Relaxed structures from a DFT study of the gas-phase addition RuOF4 + H2 → RuH(OH)F4

They can include metastable forms and fragments. Learned potentials proposed many of the starting structures.

A free molecule (4 F, 2 H, 1 O and 1 Ru atoms, triplet), relaxed in ωB97X-D3(BJ):
8
pbc="F F F"
Ru -0.089 -0.043 -0.486
F -0.932 -1.641 -0.773
F 0.766 1.539 -0.066
F -1.71 0.771 -0.198
F 1.544 -0.865 -0.664
H -0.129 0.306 -1.999
O 0.054 -0.433 1.911
H 0.496 0.367 2.276

A free molecule (4 F, 2 H, 1 O and 1 Ru atoms, triplet), relaxed in ωB97X-V:
8
pbc="F F F"
Ru -0.086 -0.041 -0.475
F -0.928 -1.638 -0.753
F 0.768 1.54 -0.061
F -1.704 0.775 -0.187
F 1.545 -0.859 -0.662
H -0.132 0.305 -1.99
O 0.051 -0.436 1.865
H 0.486 0.354 2.263
